Relaxed structures from a DFT study of Ga on Ge's site next to interstitial H in Ge (Fd-3m); at the measured lattice

They can include metastable forms, forms that only their symmetry keeps from distorting, and reference structures, such as a clean host or a free molecule. Many lattices were held, and may come from another functional. Learned potentials proposed many of the starting structures, and made any amorphous part.

A supercell with the defect (1 Ga, 215 Ge and 1 H atoms), relaxed in r2SCAN:
217
Lattice="-16.9712 0.0001 0 -0.0001 16.9732 0 0 0 -16.9735" pbc="T T T"
H -0.007 11.286 -16.899
Ge -16.262 0.717 -16.262
Ge -10.596 0.719 -16.262
Ge -4.952 0.709 -16.265
Ge -13.433 3.538 -16.265
Ge -7.786 3.529 -16.263
Ge -2.124 3.539 -16.267
Ge -4.976 6.34 -16.266
Ge -16.268 6.364 -16.269
Ge -10.605 6.363 -16.265
Ge -13.431 9.188 -16.28
Ge -7.777 9.192 -16.267
Ge -10.598 12.025 -16.262
Ge -4.952 12.018 -16.269
Ge -13.402 14.885 -16.26
Ge -7.777 14.853 -16.265
Ge -2.128 14.856 -16.28
Ge -2.17 9.145 -16.242
Ge -16.048 12.237 -16.047
Ge -6.363 2.124 -14.851
Ge -14.851 4.953 -14.855
Ge -9.19 4.953 -14.851
Ge -3.537 4.951 -14.851
Ge -12.02 7.779 -14.853
Ge -6.364 7.778 -14.851
Ge -0.719 7.767 -14.85
Ge -3.549 10.596 -14.85
Ge -6.363 13.435 -14.855
Ge -9.185 16.272 -14.85
Ge -3.536 16.267 -14.853
Ge -12.015 2.13 -14.85
Ge -0.708 2.129 -14.85
Ge -14.783 10.588 -14.786
Ge -9.186 10.607 -14.85
Ge -12.006 13.445 -14.846
Ge -0.728 13.501 -14.788
Ge -14.843 16.281 -14.846
Ge -13.428 0.717 -13.429
Ge -7.774 0.71 -13.433
Ge -2.123 0.71 -13.436
Ge -16.264 3.538 -13.434
Ge -10.605 3.541 -13.433
Ge -4.951 3.536 -13.436
Ge -13.438 6.364 -13.438
Ge -7.779 6.364 -13.436
Ge -2.121 6.354 -13.425
Ge -16.28 9.188 -13.432
Ge -10.604 9.192 -13.436
Ge -4.961 9.194 -13.425
Ge -13.395 12.031 -13.395
Ge -7.777 12.022 -13.434
Ge -2.127 12.007 -13.432
Ge -4.951 14.849 -13.438
Ge -16.256 14.89 -13.396
Ge -10.597 14.86 -13.429
Ge -14.847 2.129 -12.019
Ge -9.189 2.125 -12.022
Ge -3.538 2.124 -12.023
Ge -0.708 4.943 -12.014
Ge -12.02 4.955 -12.023
Ge -6.364 4.952 -12.024
Ge -14.851 7.779 -12.024
Ge -9.191 7.778 -12.023
Ge -3.537 7.778 -12.023
Ge -11.996 10.606 -11.998
Ge -6.372 10.607 -12.014
Ge -0.705 10.61 -12.01
Ge -14.842 13.444 -12.007
Ge -9.186 13.44 -12.019
Ge -3.537 13.435 -12.024
Ge -12.016 16.272 -12.018
Ge -6.361 16.268 -12.023
Ge -0.709 16.29 -11.999
Ge -16.261 0.719 -10.595
Ge -10.604 0.711 -10.604
Ge -4.951 0.708 -10.607
Ge -13.433 3.54 -10.606
Ge -7.778 3.537 -10.607
Ge -2.125 3.532 -10.604
Ge -16.266 6.362 -10.605
Ge -10.607 6.365 -10.607
Ge -4.953 6.363 -10.609
Ge -13.436 9.191 -10.605
Ge -7.783 9.19 -10.604
Ge -2.126 9.189 -10.603
Ge -16.262 12.025 -10.597
Ge -10.595 12.026 -10.594
Ge -4.953 12.02 -10.605
Ge -13.428 14.859 -10.596
Ge -7.776 14.854 -10.606
Ge -2.124 14.85 -10.605
Ge -12.019 2.125 -9.192
Ge -6.364 2.123 -9.195
Ge -0.709 2.127 -9.192
Ge -14.847 4.952 -9.194
Ge -9.192 4.952 -9.195
Ge -3.539 4.95 -9.196
Ge -12.02 7.777 -9.194
Ge -6.365 7.777 -9.196
Ge -0.707 7.777 -9.192
Ge -14.847 10.607 -9.189
Ge -9.188 10.606 -9.192
Ge -3.538 10.608 -9.192
Ge -12.015 13.44 -9.186
Ge -6.364 13.439 -9.194
Ge -0.709 13.44 -9.189
Ge -14.847 16.272 -9.187
Ge -9.19 16.268 -9.193
Ge -3.538 16.267 -9.195
Ge -13.432 0.71 -7.773
Ge -7.778 0.708 -7.778
Ge -2.125 0.711 -7.784
Ge -16.263 3.53 -7.785
Ge -10.607 3.537 -7.778
Ge -4.952 3.536 -7.779
Ge -13.435 6.363 -7.779
Ge -7.779 6.363 -7.779
Ge -2.126 6.361 -7.78
Ge -16.266 9.19 -7.776
Ge -10.603 9.19 -7.784
Ge -4.955 9.189 -7.78
Ge -13.434 12.022 -7.776
Ge -7.786 12.024 -7.784
Ge -2.125 12.02 -7.776
Ge -16.265 14.853 -7.776
Ge -10.605 14.854 -7.773
Ge -4.952 14.852 -7.779
Ge -14.847 2.124 -6.364
Ge -9.192 2.123 -6.366
Ge -3.539 2.121 -6.368
Ge -0.708 4.937 -6.38
Ge -12.021 4.951 -6.366
Ge -6.364 4.951 -6.367
Ge -14.847 7.777 -6.367
Ge -9.194 7.777 -6.368
Ge -3.537 7.779 -6.367
Ge -12.01 10.607 -6.375
Ge -6.378 10.607 -6.38
Ge -0.712 10.603 -6.365
Ge -14.852 13.434 -6.364
Ge -9.191 13.439 -6.364
Ge -3.538 13.44 -6.367
Ge -12.019 16.268 -6.362
Ge -6.365 16.266 -6.366
Ge -0.708 16.277 -6.375
Ge -16.266 0.709 -4.952
Ge -4.953 0.706 -4.952
Ge -7.779 3.536 -4.952
Ge -2.125 3.533 -4.954
Ge -16.265 6.34 -4.974
Ge -10.609 6.363 -4.952
Ge -4.953 6.363 -4.951
Ge -13.423 9.195 -4.962
Ge -7.782 9.19 -4.954
Ge -16.269 12.017 -4.951
Ge -10.606 12.021 -4.952
Ge -4.975 12.021 -4.974
Ge -13.438 14.849 -4.951
Ge -2.121 14.864 -4.962
Ge -10.607 0.708 -4.949
Ge -13.435 3.536 -4.949
Ge -2.127 9.188 -4.947
Ge -7.78 14.852 -4.949
Ge -0.695 7.749 -3.568
Ge -14.847 10.596 -3.551
Ge -3.566 10.621 -3.568
Ge -0.719 13.44 -3.551
Ge -12.02 2.123 -3.538
Ge -6.365 2.122 -3.541
Ge -0.707 2.125 -3.539
Ge -3.537 4.949 -3.539
Ge -14.847 4.951 -3.538
Ge -9.193 4.95 -3.541
Ge -12.02 7.778 -3.539
Ge -6.366 7.778 -3.539
Ge -9.19 10.608 -3.539
Ge -12.021 13.436 -3.539
Ge -6.365 13.44 -3.539
Ge -14.85 16.267 -3.539
Ge -9.192 16.268 -3.538
Ge -3.537 16.268 -3.539
Ge -16.242 9.148 -2.165
Ge -2.167 12.046 -2.164
Ge -13.436 0.709 -2.122
Ge -7.784 0.711 -2.124
Ge -2.126 0.711 -2.124
Ge -16.266 3.538 -2.123
Ge -10.603 3.531 -2.124
Ge -4.955 3.533 -2.124
Ge -13.423 6.353 -2.119
Ge -7.781 6.361 -2.124
Ge -2.127 6.366 -2.127
Ge -10.603 9.189 -2.124
Ge -4.949 9.188 -2.127
Ge -13.431 12.006 -2.128
Ge -7.777 12.021 -2.123
Ge -16.281 14.856 -2.128
Ge -10.606 14.851 -2.122
Ge -4.962 14.864 -2.119
Ga -0.979 10.338 -0.977
Ge -14.847 2.128 -0.709
Ge -9.19 2.125 -0.71
Ge -3.537 2.125 -0.708
Ge -12.009 4.943 -0.708
Ge -6.378 4.937 -0.709
Ge -0.711 4.954 -0.713
Ge -3.569 7.747 -0.697
Ge -14.846 7.766 -0.719
Ge -9.189 7.778 -0.708
Ge -12.007 10.61 -0.706
Ge -6.362 10.604 -0.714
Ge -9.187 13.44 -0.709
Ge -3.55 13.441 -0.719
Ge -14.793 13.494 -0.735
Ge -12 16.288 -0.709
Ge -6.372 16.278 -0.708
Ge -0.705 16.28 -0.706
